Relaxed point defects in TaMoGaB3 (Cmcm)

Each is one defect in a periodic cell, named by the atoms that it adds and removes. Nearby atoms may have rearranged, and its site needn't be the most stable one. Unless it was free, the lattice is the bulk crystal's, which may come from another functional.

One Ga vacancy (B54Ga17Mo18Ta18), relaxed in r2SCAN:
107
Lattice="0 0 9.3627 4.8783 -12.2443 0 19.5133 -24.4887 0" pbc="T T T"
Mo 22.766 -32.854 0.78
B 19.513 -27.749 0.78
Ta 17.893 -25.854 0.78
B 16.267 -24.05 0.78
B 12.99 -22.255 0.78
B 16.28 -22.255 0.78
Mo 14.635 -20.693 0.78
Ga 11.411 -17.692 0.78
B 8.127 -15.41 0.78
B 11.386 -15.41 0.78
Ta 6.499 -13.61 0.78
Ta 9.757 -13.603 0.78
B 4.878 -11.798 0.78
B 8.125 -11.806 0.78
B 4.878 -9.989 0.78
Mo 6.504 -8.365 0.78
Ga 3.224 -5.448 0.78
Ga 20.978 -31.197 2.18
Ga 13.171 -18.952 2.18
Mo 17.882 -28.36 2.339
B 19.513 -26.759 2.332
B 16.263 -24.945 2.344
B 19.513 -24.943 2.341
Ta 14.635 -23.147 2.345
Ta 17.891 -23.136 2.344
B 13.004 -21.321 2.342
B 16.266 -21.321 2.342
Mo 9.757 -16.14 2.341
B 8.129 -14.506 2.344
B 11.385 -14.506 2.344
B 8.129 -12.701 2.344
Ta 6.501 -10.892 2.344
B 4.878 -9.075 2.34
Ga 4.878 -6.779 2.322
Mo 1.631 -3.871 2.339
Mo 22.759 -32.829 3.89
Ga 19.513 -29.937 3.858
B 19.513 -27.657 3.897
Ta 17.889 -25.848 3.904
B 16.262 -24.043 3.904
B 13.008 -22.229 3.9
B 16.262 -22.229 3.9
Mo 14.635 -20.601 3.893
Ga 11.416 -17.734 3.87
B 8.128 -15.423 3.903
B 11.385 -15.423 3.903
Ta 6.503 -13.604 3.904
Ta 9.757 -13.613 3.903
B 4.878 -11.795 3.905
B 8.13 -11.799 3.904
B 4.878 -9.977 3.903
Mo 6.511 -8.34 3.89
Ga 3.219 -5.49 3.87
Ga 21.115 -31.264 5.462
Mo 17.887 -28.397 5.462
B 19.513 -26.755 5.462
B 16.262 -24.941 5.462
B 19.513 -24.936 5.462
Ta 14.635 -23.131 5.462
Ta 17.891 -23.123 5.462
B 13.011 -21.314 5.462
B 16.259 -21.314 5.462
Ga 13.034 -19.02 5.462
Mo 9.757 -16.155 5.462
B 8.131 -14.513 5.462
B 11.383 -14.513 5.462
B 8.13 -12.696 5.462
Ta 6.5 -10.879 5.462
B 4.878 -9.064 5.462
Ga 4.878 -6.766 5.462
Mo 1.626 -3.909 5.462
Mo 22.759 -32.829 7.033
B 19.513 -27.657 7.026
Ta 17.889 -25.848 7.019
B 16.262 -24.043 7.019
B 13.008 -22.229 7.023
B 16.262 -22.229 7.023
Mo 14.635 -20.601 7.03
B 8.128 -15.423 7.021
B 11.385 -15.423 7.021
Ta 6.503 -13.604 7.019
Ta 9.757 -13.613 7.021
B 4.878 -11.795 7.018
B 8.13 -11.799 7.019
B 4.878 -9.977 7.02
Mo 6.511 -8.34 7.033
Ga 19.513 -29.937 7.065
Ga 11.416 -17.734 7.053
Ga 3.219 -5.49 7.053
Mo 17.882 -28.36 8.584
B 19.513 -26.759 8.591
B 16.263 -24.945 8.579
B 19.513 -24.943 8.582
Ta 14.635 -23.147 8.578
Ta 17.891 -23.136 8.579
B 13.004 -21.321 8.581
B 16.266 -21.321 8.581
Mo 9.757 -16.14 8.582
B 8.129 -14.506 8.579
B 11.385 -14.506 8.579
B 8.129 -12.701 8.579
Ta 6.501 -10.892 8.579
B 4.878 -9.075 8.583
Ga 4.878 -6.779 8.601
Mo 1.631 -3.871 8.584
Ga 20.978 -31.197 8.744
Ga 13.171 -18.952 8.744
